Relaxed point defects in Sc2Ge2O7 (C2/m)

Each is one defect in a periodic cell, named by the atoms that it adds and removes. Nearby atoms may have rearranged, and its site needn't be the most stable one. Unless it was free, the lattice is the bulk crystal's, which may come from another functional.

One interstitial Cu atom (CuGe10O35Sc10, net moment 1 μB), relaxed in r2SCAN with the lattice free:
56
Lattice="0.0068 8.5997 0.0265 -7.6639 0.0079 4.8129 -6.5056 -12.8632 14.3764" pbc="T T T"
Ge -2.179 4.295 1.972
O -3.702 4.233 2.775
Ge -2.287 -0.097 2.986
O -4.607 -0.021 3.451
O -2.432 1.441 3.813
O -5.8 2.885 3.795
O -5.783 5.78 3.772
O -2.549 -1.543 3.989
Sc -4.401 1.656 4.755
Sc -4.493 -1.634 4.892
O -3.153 2.967 5.722
O -6.409 -1.418 5.797
O -6.604 1.337 5.761
O -7.197 4.299 5.994
O -4.096 0.099 6.065
O -3.607 -2.909 6.184
Ge -6.714 -0.035 6.834
Ge -3.583 -4.485 6.931
O -8.22 -0.514 7.645
O -5.064 -5.076 7.656
Ge -6.788 4.135 7.701
O -8.786 4.435 8.187
O -5.723 0.056 8.271
O -7.142 2.601 8.487
O -6.54 -2.949 8.593
Sc -5.34 -6.795 9.288
Sc -8.432 -2.451 9.338
Sc -5.249 -1.53 9.545
Sc -8.756 2.564 9.828
O -7.292 -1.212 10.502
O -6.917 -6.813 10.684
O -4.94 -8.538 10.804
O -8.423 -4.143 10.786
O -9.13 0.949 11.321
Ge -7.473 -8.312 11.389
Cu -9.621 -2.051 11.842
O -5.948 -4.011 12.128
Ge -10.561 0.081 12.223
Ge -7.646 -4.22 12.364
O -6.981 -8.529 13.05
O -10.177 -4.287 13.128
O -8.045 -2.712 13.219
O -10.945 -7.174 13.307
O -7.851 -5.62 13.386
O -11.003 -1.315 13.504
Sc -6.558 -10.191 14.28
Sc -6.518 -6.92 14.345
Sc -9.772 -5.911 14.384
Sc -9.805 -2.649 14.53
O -8.455 -7.159 15.349
O -11.723 -5.674 15.346
O -8.423 -10.01 15.4
O -11.681 -2.822 15.435
O -9.337 -4.308 15.725
Ge -12.013 -4.279 16.349
Ge -11.942 -8.534 17.224

One interstitial F atom (FGe12O42Sc12, net moment 1 μB), relaxed in r2SCAN with the lattice free:
67
Lattice="-0.0105 8.6254 0.006 -2.0787 0.0092 9.5945 6.7422 12.9399 14.4342" pbc="T T T"
O 0.216 4.285 1.302
Ge 1.149 4.377 2.805
O 0.707 5.893 3.583
O 0.93 2.932 3.781
Sc -1.015 2.676 4.782
Sc 2.151 6.922 4.774
Sc 2.227 10.279 4.802
O 0.279 7.146 5.793
O 0.298 10.054 5.775
O -0.611 4.308 6.051
O 2.445 8.606 6.109
Ge 0.177 8.606 6.767
O -1.433 8.615 7.424
O 1.802 13.018 7.445
Ge 3.4 8.621 7.602
Ge 0.087 4.31 7.665
O 1.016 8.598 8.323
O -0.095 2.834 8.599
O -0.132 5.77 8.613
O 3.266 7.173 8.589
O 3.228 10.04 8.621
Sc -2.018 2.627 9.604
Sc -2.053 5.98 9.588
Sc 1.271 6.935 9.605
Sc 1.272 10.262 9.613
O -0.663 7.191 10.564
O -0.627 10.074 10.61
O 2.629 11.484 10.62
O 2.682 14.392 10.611
O 1.642 8.591 10.901
O 4.931 12.916 10.906
Ge -0.963 8.616 11.528
Ge 2.339 12.947 11.548
O 0.622 4.432 11.627
O 4.047 17.096 12.36
Ge 2.331 8.576 12.508
Ge 5.693 12.909 12.476
O -0.22 8.614 13.115
O 3.081 12.924 13.13
O 2.058 10.056 13.413
O 5.373 11.465 13.411
O 5.404 14.359 13.423
O 2.025 7.128 13.459
F 0.578 4.929 14.356
Sc 3.448 11.255 14.419
Sc 3.523 14.607 14.366
O 4.847 15.773 15.395
O 4.847 18.721 15.405
O 1.524 11.427 15.493
O 3.685 12.941 15.683
O 1.656 14.62 15.805
Ge 4.616 17.244 16.325
Ge 1.317 12.909 16.404
O 2.888 8.663 16.461
O 6.154 13.001 16.534
Ge 4.563 12.934 17.223
O 2.206 12.911 17.931
O 5.252 17.22 17.958
O 4.4 11.491 18.206
O 4.409 14.37 18.215
Sc 2.461 11.283 19.223
Sc 2.49 14.57 19.216
Sc 5.68 18.87 19.201
O 3.804 15.798 20.241
O 3.737 18.648 20.243
Ge 3.537 17.217 21.229
O 4.488 17.235 22.707

One interstitial Mg atom (Ge12MgO42Sc12), relaxed in r2SCAN with the lattice free:
67
Lattice="0.0471 8.6927 0.0512 -2.185 0.0449 9.6255 6.6021 -12.9198 14.3037" pbc="T T T"
O 0.339 4.385 1.358
Ge 1.179 4.403 2.9
O 0.851 2.97 3.843
O 0.948 5.855 3.855
Sc 2.214 -1.556 4.83
Sc -0.903 6.089 4.831
O 0.308 -1.249 5.771
O 0.343 1.584 5.835
O 2.712 0.107 6.046
O -0.85 4.44 6.125
Ge -0.004 0.158 6.791
O 1.641 4.457 7.023
Ge 3.312 0.21 7.68
Ge 0.031 4.432 7.657
O 0.838 0.01 8.322
O 2.739 1.689 8.45
O 3.27 -1.271 8.613
O -0.166 2.971 8.612
O -0.138 5.839 8.697
Sc 4.296 -6.073 9.294
Sc 1.201 -1.577 9.594
Sc 1.124 1.732 9.674
Sc -1.992 2.827 9.665
Sc -2.116 6.087 9.7
O 2.442 -5.707 10.523
O 2.575 -2.879 10.49
O -0.706 -1.386 10.607
O 4.936 -4.532 10.719
O -0.767 1.511 10.675
O 1.617 0.069 10.875
Ge 2.261 -4.278 11.501
Ge 5.331 -8.811 11.613
Ge -1.061 0.041 11.571
O 0.636 -4.333 12.099
O 3.905 -0.572 12.482
Ge 2.251 0.012 12.508
Mg 5.227 -3.732 12.581
O 3.224 -4.13 12.98
O -0.279 0.17 13.13
O 5.48 -5.72 13.152
O 1.755 -1.434 13.355
O 2.124 1.525 13.391
O 5.302 -2.484 13.968
Sc 3.35 -5.8 14.298
Sc 0.075 1.783 14.402
Sc 3.305 -2.352 14.48
O 1.386 -5.606 15.209
O 4.684 -6.981 15.35
O 1.357 -2.737 15.401
O 3.618 -4.201 15.659
O 3.828 -0.995 15.758
Ge 1.104 -4.22 16.25
Ge 4.175 -8.229 16.491
O 6.108 -4.481 16.662
O 2.682 -7.655 17.245
Ge 4.472 -4.266 17.195
O 1.907 -4.252 17.806
O 5.196 -8.478 17.898
O 4.239 -5.696 18.201
O 4.305 -2.83 18.207
Sc 5.518 -10.158 19.149
Sc 2.339 -2.699 19.136
O 2.808 -7.395 20.234
O 3.568 -10.184 20.27
Ge 4.118 -5.643 21.074
O 4.919 -12.666 21.569
O 4.181 -8.471 22.646

One interstitial Fe atom (FeGe12O42Sc12, net moment 4 μB), relaxed in r2SCAN with the lattice free:
67
Lattice="-0.0348 8.6961 -0.041 -2.1675 -0.0368 9.626 6.6372 12.9502 14.3349" pbc="T T T"
Sc 0.015 2.669 0.05
O 0.283 4.331 1.331
O -0.515 0.125 2.422
Ge 1.125 4.303 2.873
O 0.896 2.852 3.829
O 0.824 5.743 3.813
Sc -0.975 2.616 4.824
Sc -1.091 5.954 4.807
Sc 2.196 10.273 4.797
O 0.291 9.968 5.738
O 0.342 7.118 5.8
O 2.677 8.606 6.019
O -0.883 4.281 6.103
Ge 0.019 8.55 6.749
O 1.614 4.224 6.998
O -1.657 8.443 7.256
Ge 0.005 4.27 7.633
Ge 3.288 8.499 7.65
O 0.848 8.696 8.289
O 2.742 7.013 8.423
O -0.171 5.726 8.603
O 3.252 9.975 8.593
O -0.174 2.857 8.662
Sc -1.998 5.886 9.642
Sc 1.164 10.285 9.575
Sc 1.126 6.974 9.652
O 2.512 11.616 10.432
O 2.467 14.44 10.525
O -0.769 7.194 10.642
O -0.751 10.086 10.591
O 4.94 13.249 10.701
O 1.6 8.644 10.853
Ge 2.237 12.998 11.479
Ge -1.067 8.653 11.556
Ge 5.354 17.525 11.602
O 0.599 13.067 12.034
Fe 5.233 12.077 12.258
Ge 2.232 8.687 12.491
O 3.901 9.219 12.457
O 3.184 12.824 12.954
O -0.236 8.546 13.093
O 5.419 14.51 13.169
O 1.769 10.152 13.333
O 2.125 7.174 13.376
O 5.301 11.227 13.884
Sc 3.429 14.496 14.242
Sc 0.1 6.921 14.37
Sc 3.295 11.1 14.448
O 1.4 14.313 15.188
O 1.366 11.448 15.391
O 4.712 15.689 15.376
O 3.647 12.915 15.638
O 3.898 18.438 15.652
Ge 1.107 12.941 16.233
Ge 4.207 16.976 16.472
Ge 4.453 12.967 17.198
O 2.699 16.411 17.192
O 1.918 12.979 17.789
O 5.196 17.219 17.907
O 4.262 11.529 18.208
O 4.243 14.41 18.193
Sc 2.155 14.765 18.905
Sc 2.294 11.402 19.112
O 2.905 16.192 20.121
O 3.591 18.986 20.353
Ge 4.126 14.335 21.169
O 4.212 17.225 22.65

One interstitial C atom (CGe12O42Sc12), relaxed in r2SCAN with the lattice free:
67
Lattice="0.0432 8.6366 0.0134 -2.1622 0.0046 9.6325 6.6291 -12.9001 14.3911" pbc="T T T"
O 0.441 4.335 1.275
O -0.505 8.484 2.537
Ge 1.055 4.257 2.916
O 0.666 2.744 3.677
O 0.857 5.71 3.852
Sc 2.167 -1.659 4.773
Sc -1.093 2.546 4.998
O 0.276 -1.243 5.608
O 0.786 1.89 5.935
O -0.897 4.361 6.147
O 2.395 -0.018 6.152
O -1.309 0.84 6.357
Ge 0.422 0.268 6.559
O 1.569 -3.963 6.935
Ge 3.352 0.005 7.642
Ge 0.046 4.379 7.634
O 0.656 0.019 8.306
O 2.988 1.47 8.526
O 3.098 -1.393 8.66
O -0.145 2.965 8.652
O -0.198 5.778 8.67
Sc 4.289 -5.946 9.531
Sc 1.133 -1.612 9.594
Sc 1.132 1.639 9.602
Sc -2.102 2.738 9.649
Sc 4.435 -2.707 9.657
Sc -2.065 5.956 9.702
O 2.421 -5.752 10.616
O 2.343 -2.941 10.65
O -0.833 1.431 10.598
O 4.849 -4.372 10.748
O -0.763 -1.431 10.667
O 1.554 0.032 10.885
Ge -1.086 0.019 11.607
Ge 2.156 -4.361 11.66
O 3.931 -0.518 12.31
O 0.624 3.951 12.405
Ge 2.259 -0.048 12.494
O -0.184 0.089 13.109
O 3.069 -4.282 13.163
C 5.789 -4.296 13.241
O 1.86 -1.485 13.417
O 2.174 1.434 13.432
O 5.515 -3.123 13.64
O 5.421 -5.314 13.93
Sc 0.144 1.848 14.231
Sc 3.303 -2.607 14.425
Sc 3.314 -5.892 14.527
O 4.731 -10.024 15.345
O 4.741 -7.176 15.365
O 1.395 -5.661 15.38
O 1.453 -2.771 15.423
O 3.603 -4.229 15.766
Ge 1.11 -4.218 16.346
Ge 4.434 -8.603 16.358
O 2.748 0.091 16.543
Ge 4.439 -4.271 17.303
O 5.181 -8.572 17.932
O 1.807 -4.27 17.93
O 4.111 -5.75 18.199
O 4.169 -2.807 18.204
Sc 5.506 -6.881 19.263
O 3.204 -7.35 20.128
O 3.56 -10.097 20.221
Ge 4.318 -4.889 21.088
Ge 3.256 -8.698 21.205
O 4.149 -8.536 22.735

One interstitial P atom (Ge12O42PSc12, net moment 1 μB), relaxed in r2SCAN with the lattice free:
67
Lattice="0.0192 8.7437 0.0385 -2.1447 0.0373 9.6476 6.6541 -13.0377 14.3855" pbc="T T T"
O 0.294 4.422 1.462
Ge 1.165 4.389 2.971
O 0.827 2.934 3.872
O 0.827 5.821 3.912
Sc 2.175 -1.627 4.801
Sc 2.125 1.752 4.962
O 0.267 -1.458 5.783
O 0.158 1.411 5.824
O 2.442 0.026 6.126
O -0.865 4.338 6.175
Ge 0.044 -0.041 6.796
O 1.684 3.844 6.819
O -1.544 8.552 7.427
Ge 3.354 -0.01 7.637
Ge 0.182 4.34 7.602
O 0.923 0.06 8.328
O 0.314 5.832 8.444
O 3.142 -1.476 8.565
O 3.238 1.412 8.654
O -0.167 2.993 8.698
Sc 1.258 -1.668 9.579
Sc 1.197 1.669 9.621
Sc -2.06 2.857 9.694
O 2.488 -3.037 10.443
O 2.484 -5.825 10.58
O -0.572 -1.434 10.618
O -0.781 1.488 10.663
O 4.781 -4.357 10.894
O 1.662 0.084 10.944
Ge 2.266 -4.367 11.533
P 4.715 -1.264 11.476
Ge -0.992 -0.001 11.562
Ge 5.424 -8.036 12.085
O 0.666 -4.193 12.176
Ge 5.573 -4.326 12.485
Ge 2.189 0.282 12.598
O 3.796 -7.671 12.765
O 3.154 -4.287 13.059
O -0.379 0.032 13.19
O 1.59 1.74 13.351
O 5.338 -5.726 13.523
O 5.45 -2.871 13.488
O 2.097 -1.211 13.523
Sc 3.306 -6.072 14.247
Sc 3.406 -2.62 14.417
Sc 6.523 -6.768 14.841
O 4.799 -10.094 15.321
O 1.359 -2.944 15.323
O 1.584 -5.925 15.444
O 4.6 -7.175 15.544
O 3.619 -4.303 15.662
Ge 1.221 -4.425 16.257
Ge 4.444 -8.715 16.37
O 6.128 -4.833 16.419
O 2.77 -0.272 16.589
Ge 4.559 -4.434 17.141
O 1.891 -4.378 17.884
O 5.096 -8.68 18.002
O 4.417 -2.958 18.069
O 4.23 -5.791 18.215
Sc 2.279 -2.797 19.073
Sc 5.568 -10.366 19.19
Sc 2.313 -5.949 19.229
Sc 5.556 -7.03 19.3
O 3.738 -10.587 20.197
O 3.686 -6.918 20.425
O 4.369 -8.24 23.074

One interstitial S atom (Ge12O42SSc12), relaxed in r2SCAN with the lattice free:
67
Lattice="0.045 8.6728 -0.0064 -2.1352 -0.0189 9.6768 6.6374 -12.9869 14.5076" pbc="T T T"
O 0.45 4.397 1.324
O -0.472 0.355 2.618
Ge 1.073 4.472 2.964
O 0.699 5.964 3.79
O 0.967 2.99 3.897
Sc -0.985 6.119 5.016
O 0.224 1.33 5.758
O 0.68 -1.623 5.921
O 2.666 0.045 6.102
O -0.879 4.323 6.2
Ge 0.155 -0.148 6.696
O 1.638 4.197 6.954
Ge 3.322 0.074 7.713
Ge 0.078 4.316 7.69
O 0.645 -0.017 8.362
O 3.107 -1.408 8.621
O 2.899 1.484 8.684
O -0.203 2.913 8.687
O -0.124 5.747 8.688
Sc 4.367 -2.755 9.614
Sc 1.118 -1.617 9.665
Sc 1.092 1.692 9.729
Sc -2.042 2.762 9.812
O 4.636 -4.647 10.649
O 2.48 -2.875 10.647
O -0.89 -1.37 10.63
O -0.734 1.529 10.775
O 1.986 -5.674 10.854
O 1.419 -0.034 10.978
Ge 2.102 -4.21 11.746
Ge -1.017 0.044 11.655
O 3.88 -8.556 11.823
O 0.592 -3.72 12.52
Ge 2.343 0.014 12.487
S 5.605 -2.765 12.763
O 3.109 -4.291 13.194
O -0.148 -0.022 13.187
O 5.344 -5.904 13.324
O 2.176 -1.413 13.485
O 2.103 1.434 13.495
Sc 0.185 -1.751 14.327
Sc 3.393 -5.935 14.427
O 5.497 -3.179 14.366
Sc 6.665 -6.999 14.501
Sc 0.156 1.632 14.478
Sc 3.413 -2.655 14.586
O 1.472 -5.785 15.414
O 4.767 -7.088 15.534
O 1.479 -2.877 15.486
O 4.479 -9.879 15.588
O 3.671 -4.363 15.839
Ge 1.166 -4.353 16.372
Ge 4.397 -8.455 16.58
O 2.829 -8.071 17.318
Ge 4.536 -4.297 17.351
O 1.897 -4.393 17.953
O 5.339 -8.64 18.053
O 4.367 -5.795 18.239
O 4.152 -2.901 18.349
Sc 2.429 -6.202 18.931
Sc 5.55 -10.326 19.281
O 3.614 -10.122 20.248
O 3.636 -7.217 20.265
O 5.171 -5.152 21.042
Ge 3.465 -8.662 21.258
Ge 3.561 -4.863 21.68
O 4.135 -8.629 22.902

One interstitial N atom (Ge12NO42Sc12, net moment 1 μB), relaxed in r2SCAN with the lattice free:
67
Lattice="0.0187 8.7083 -0.0069 -2.1255 -0.0124 9.6154 6.6352 -13.0593 14.4149" pbc="T T T"
O 0.418 4.331 1.307
O -0.471 0.024 2.696
Ge 1.128 4.355 2.903
O 0.778 5.84 3.749
O 0.855 2.915 3.866
Sc 2.213 1.675 4.823
O 0.56 -1.686 5.833
O 0.14 1.332 5.75
O 2.37 0.018 6.139
O -0.869 4.358 6.115
Ge 0.181 -0.174 6.653
O 1.588 4.11 6.913
Ge 3.319 -0.027 7.62
Ge 0.019 4.325 7.644
O 0.657 -0.034 8.34
O 3.064 -1.456 8.597
O 3.041 1.402 8.589
O -0.145 2.905 8.653
O -0.078 5.755 8.652
Sc 4.353 -6.047 9.522
Sc 4.384 -2.718 9.611
Sc 1.15 -1.654 9.632
Sc 1.117 1.624 9.615
Sc -2.088 2.712 9.615
Sc -2.059 5.947 9.651
O 2.404 -5.796 10.609
O 2.485 -2.923 10.62
O -0.808 -1.42 10.606
O -0.749 1.478 10.7
O 4.694 -4.441 10.827
O 1.54 -0.024 10.893
Ge 2.283 -4.36 11.616
Ge -1.022 0.009 11.603
O 3.941 -8.543 12.263
O 0.704 -4.202 12.341
Ge 2.253 0.021 12.499
O 3.197 -4.363 13.131
O -0.108 -0.024 13.109
O 5.102 -2.372 13.156
O 5.357 -5.993 13.342
O 2.081 -1.448 13.447
O 1.981 1.485 13.432
Sc 0.117 -1.759 14.308
Sc 3.413 -6.054 14.39
Sc 3.337 -2.7 14.466
O 4.768 -7.298 15.411
O 1.512 -5.851 15.408
O 1.438 -2.952 15.396
O 4.765 -10.233 15.501
O 3.799 -4.373 15.669
Ge 1.14 -4.409 16.327
Ge 4.477 -8.737 16.379
O 2.768 -0.044 16.543
Ge 4.466 -4.368 17.29
O 1.892 -4.366 17.902
O 5.187 -8.699 17.974
O 4.159 -5.843 18.185
O 4.154 -2.92 18.237
Sc 5.508 -10.371 19.218
Sc 5.545 -6.968 19.323
O 3.545 -10.149 20.199
O 3.524 -7.289 20.165
O 5.142 -5.183 21.013
Ge 3.396 -8.705 21.195
Ge 3.629 -4.788 21.783
O 4.326 -8.695 22.708
N 3.965 -11.964 22.754

One interstitial B atom (BGe12O42Sc12, net moment 1 μB), relaxed in r2SCAN with the lattice free:
67
Lattice="-0.0561 8.7 0.1012 -2.1895 0.1243 9.5984 6.6849 -12.9256 14.168" pbc="T T T"
O 0.303 4.382 1.324
O -0.5 0.098 2.815
Ge 1.038 4.373 2.915
O 0.685 2.913 3.799
O 0.772 5.811 3.875
Sc 2.164 -1.635 4.754
O 0.156 -1.37 5.708
O 0.431 1.66 5.852
O 2.366 0.007 6.079
O -0.923 4.4 6.127
Ge 0.067 0.123 6.627
O 1.579 -3.996 6.895
Ge 3.328 0.108 7.549
Ge -0.056 4.461 7.662
O 0.571 0.04 8.308
O 3.134 -1.32 8.547
O 2.95 1.516 8.527
O -0.219 3.013 8.629
O -0.197 5.862 8.717
Sc 4.354 -5.971 9.447
Sc 4.393 -2.665 9.556
Sc 1.166 -1.557 9.59
Sc 1.068 1.715 9.571
Sc -2.081 6.119 9.613
Sc -2.177 2.852 9.662
O 2.472 -5.726 10.496
O 2.493 -2.88 10.556
O -0.828 1.553 10.625
O 4.906 -4.396 10.742
O -0.691 -1.453 10.716
O 1.556 0.108 10.801
Ge 2.228 -4.327 11.53
Ge -1.183 0.062 11.514
O 3.949 -8.608 12.191
O 0.536 4.304 12.195
Ge 2.152 0.148 12.448
O -0.21 0.14 13.015
O 3.048 -4.292 13.078
O 1.892 -1.343 13.332
O 1.922 1.607 13.399
O 5.342 -2.826 13.478
Ge 5.635 -4.484 14.079
Sc 3.29 -2.515 14.269
Sc -0.048 1.853 14.284
Sc 3.183 -5.898 14.458
O 4.807 -7.082 15.08
O 4.66 -9.964 15.201
O 1.274 -5.583 15.292
O 1.422 -2.68 15.31
O 3.591 -4.141 15.67
Ge 4.452 -8.488 16.102
Ge 1.076 -4.12 16.245
O 2.749 -8.108 16.339
Ge 4.394 -4.133 17.226
O 5.147 -8.535 17.71
O 1.804 -4.17 17.833
O 4.095 -5.635 18.067
O 4.064 -2.66 18.103
Sc 5.477 -6.901 18.988
Sc 5.511 -10.253 19.099
O 3.486 -7.141 19.944
O 3.499 -9.959 20.045
O 5.01 -12.36 20.609
Ge 3.304 -8.516 21.005
B 3.877 -4.433 21.044
O 4.013 -5.33 22.097
O 4.265 -8.461 22.493
